Relaxed point defects in Zr3CoSi3 (Cmcm)

Each is one defect in a periodic cell, named by the atoms that it adds and removes. Nearby atoms may have rearranged, and its site needn't be the most stable one. Unless it was free, the lattice is the bulk crystal's, which may come from another functional.

One Zr vacancy (Co10Si30Zr29), relaxed in r2SCAN:
69
Lattice="0 -9.8179 0 -9.2892 4.9089 0 0 0 -12.5231" pbc="T T T"
Co -5.584 -4.923 -12.512
Co -3.706 -0.014 -12.512
Co 0 -0.05 -12.503
Si 0 -4.305 -11.384
Si -7.452 -4.208 -11.388
Si -3.725 -4.216 -11.38
Si -5.564 0.693 -11.38
Si -1.837 0.701 -11.388
Zr -3.746 -6.995 -11.251
Zr -5.543 -2.086 -11.251
Zr -1.856 -2.095 -11.265
Zr -7.434 2.814 -11.265
Si -1.793 -7.702 -9.442
Zr -5.577 -4.942 -9.39
Zr -1.865 -4.937 -9.392
Si -7.496 -2.793 -9.442
Si -3.712 -2.8 -9.386
Si 0 -2.819 -9.412
Zr -7.424 -0.028 -9.392
Zr -3.712 -0.033 -9.39
Zr 0 -0.034 -9.4
Si -5.577 2.109 -9.386
Zr -3.705 -7.003 -7.527
Zr 0 -7.01 -7.522
Zr -5.584 -2.094 -7.527
Zr -1.842 -2.088 -7.536
Zr -7.448 2.821 -7.536
Si -7.419 -4.204 -7.414
Si -3.714 -4.211 -7.397
Si 0 -4.236 -7.414
Si -5.576 0.698 -7.397
Si -1.87 0.705 -7.414
Co -5.569 -4.906 -6.252
Co -1.859 -4.907 -6.256
Co -7.43 0.002 -6.256
Co -3.72 0.003 -6.252
Co 0 0 -6.289
Si -7.436 -5.598 -5.132
Si -3.714 -5.607 -5.12
Si 0 -5.603 -5.129
Si -5.575 -0.698 -5.12
Si -1.853 -0.689 -5.132
Zr -1.85 -7.725 -4.998
Zr -7.439 -2.816 -4.998
Zr -3.712 -2.818 -4.997
Zr 0 -2.823 -5.006
Zr -5.578 2.091 -4.997
Zr 0 -9.777 -3.13
Si -3.703 -7.016 -3.119
Si 0 -6.994 -3.107
Zr -5.579 -4.872 -3.121
Zr -1.849 -4.872 -3.126
Si -5.586 -2.107 -3.119
Si -1.853 -2.1 -3.134
Zr -7.44 0.037 -3.126
Zr -3.71 0.037 -3.121
Si -7.436 2.809 -3.134
Zr -3.719 -2.82 -1.26
Zr 0 -2.836 -1.258
Zr -5.571 2.089 -1.26
Zr -1.823 -7.715 -1.227
Zr -7.466 -2.806 -1.227
Si -7.436 -5.608 -1.14
Si -3.718 -5.603 -1.13
Si 0 -5.627 -1.056
Si -5.571 -0.694 -1.13
Si -1.853 -0.699 -1.14
Co -1.878 -4.82 -0.05
Co -7.411 0.089 -0.05

One Co vacancy (Co9Si30Zr30), relaxed in r2SCAN:
69
Lattice="0 -9.8179 0 -9.2892 4.9089 0 0 0 -12.5231" pbc="T T T"
Si -7.51 -4.216 -11.379
Si -3.737 -4.228 -11.396
Si 0 -4.196 -11.406
Si -5.552 0.681 -11.396
Si -1.779 0.693 -11.379
Zr -3.715 -7.011 -11.257
Zr -5.574 -2.102 -11.257
Zr -1.896 -2.106 -11.258
Zr -7.393 2.803 -11.258
Zr 0 -6.978 -11.236
Si -1.869 -7.709 -9.381
Zr -5.579 -4.938 -9.393
Zr -1.856 -4.938 -9.401
Si -7.42 -2.8 -9.381
Si -3.72 -2.806 -9.39
Si 0 -2.78 -9.406
Zr -7.433 -0.029 -9.401
Zr -3.71 -0.029 -9.393
Zr 0 -0.024 -9.373
Si -5.569 2.103 -9.39
Zr -3.722 -7.001 -7.511
Zr 0 -7.001 -7.526
Zr -5.567 -2.092 -7.511
Zr -1.86 -2.095 -7.519
Zr -7.429 2.814 -7.519
Si -7.43 -4.218 -7.395
Si -3.715 -4.221 -7.399
Si 0 -4.214 -7.401
Si -5.574 0.688 -7.399
Si -1.859 0.691 -7.395
Co -5.574 -4.909 -6.262
Co -1.857 -4.909 -6.262
Co -7.432 0 -6.262
Co -3.715 0 -6.262
Co 0 0 -6.262
Si -7.43 -5.6 -5.128
Si -3.715 -5.597 -5.124
Si 0 -5.604 -5.122
Si -5.574 -0.688 -5.124
Si -1.859 -0.691 -5.128
Zr -1.86 -7.723 -5.004
Zr -7.429 -2.814 -5.004
Zr -3.722 -2.817 -5.012
Zr 0 -2.817 -4.998
Zr -5.567 2.092 -5.012
Zr 0 -9.794 -3.15
Si -3.72 -7.012 -3.133
Si 0 -7.038 -3.117
Zr -5.579 -4.88 -3.13
Zr -1.856 -4.88 -3.122
Si -5.569 -2.103 -3.133
Si -1.869 -2.109 -3.143
Zr -7.433 0.029 -3.122
Zr -3.71 0.029 -3.13
Si -7.42 2.8 -3.143
Zr -1.896 -7.712 -1.265
Zr -7.393 -2.803 -1.265
Zr -3.715 -2.807 -1.266
Zr 0 -2.84 -1.287
Zr -5.574 2.102 -1.266
Si -7.51 -5.602 -1.144
Si -3.737 -5.59 -1.127
Si 0 -5.622 -1.117
Si -5.552 -0.681 -1.127
Si -1.779 -0.693 -1.144
Co -5.623 -4.909 0
Co -1.872 -4.909 0
Co -7.418 0 0
Co -3.666 0 0

One Si vacancy (Co10Si29Zr30), relaxed in r2SCAN:
69
Lattice="0 -9.8179 0 -9.2892 4.9089 0 0 0 -12.5231" pbc="T T T"
Co -5.574 -4.913 -12.516
Co -3.715 -0.004 -12.516
Co 0 -0.027 -12.504
Si -7.43 -4.208 -11.384
Si -3.705 -4.213 -11.385
Si 0 -4.2 -11.381
Si -5.584 0.696 -11.385
Si -1.86 0.701 -11.384
Zr -3.729 -6.995 -11.258
Zr 0 -6.996 -11.261
Zr -5.56 -2.086 -11.258
Zr -1.81 -2.082 -11.254
Zr -7.479 2.827 -11.254
Zr 0 -9.801 -9.392
Si -1.863 -7.692 -9.392
Zr -5.574 -4.931 -9.392
Zr -1.818 -4.946 -9.392
Si -7.426 -2.783 -9.392
Si -3.672 -2.798 -9.392
Zr -7.471 -0.037 -9.392
Zr -3.715 -0.022 -9.392
Si -5.617 2.111 -9.392
Zr -3.729 -6.995 -7.527
Zr 0 -6.996 -7.523
Zr -5.56 -2.086 -7.527
Zr -1.81 -2.082 -7.531
Zr -7.479 2.827 -7.531
Si -7.43 -4.208 -7.401
Si -3.705 -4.213 -7.4
Si 0 -4.2 -7.404
Si -5.584 0.696 -7.4
Si -1.86 0.701 -7.401
Co -5.574 -4.913 -6.268
Co -3.715 -0.004 -6.268
Co 0 -0.027 -6.281
Co -1.863 -4.915 -6.247
Co -7.426 -0.007 -6.247
Si -7.432 -5.6 -5.131
Si -3.722 -5.604 -5.125
Si 0 -5.595 -5.137
Si -5.567 -0.695 -5.125
Si -1.857 -0.691 -5.131
Zr -1.857 -7.727 -5.003
Zr -7.432 -2.818 -5.003
Zr -3.705 -2.817 -5.01
Zr 0 -2.82 -4.997
Zr -5.584 2.091 -5.01
Zr 0 -9.786 -3.131
Si -3.723 -7.019 -3.131
Si 0 -7.013 -3.131
Zr -5.574 -4.879 -3.131
Zr -1.861 -4.881 -3.131
Si -5.566 -2.11 -3.131
Si -1.859 -2.108 -3.131
Zr -7.428 0.028 -3.131
Zr -3.715 0.03 -3.131
Si -7.43 2.801 -3.131
Zr -1.857 -7.727 -1.258
Zr -7.432 -2.818 -1.258
Zr -3.705 -2.817 -1.251
Zr 0 -2.82 -1.265
Zr -5.584 2.091 -1.251
Si -7.432 -5.6 -1.13
Si -3.722 -5.604 -1.137
Si 0 -5.595 -1.125
Si -5.567 -0.695 -1.137
Si -1.857 -0.691 -1.13
Co -1.863 -4.915 -0.015
Co -7.426 -0.007 -0.015
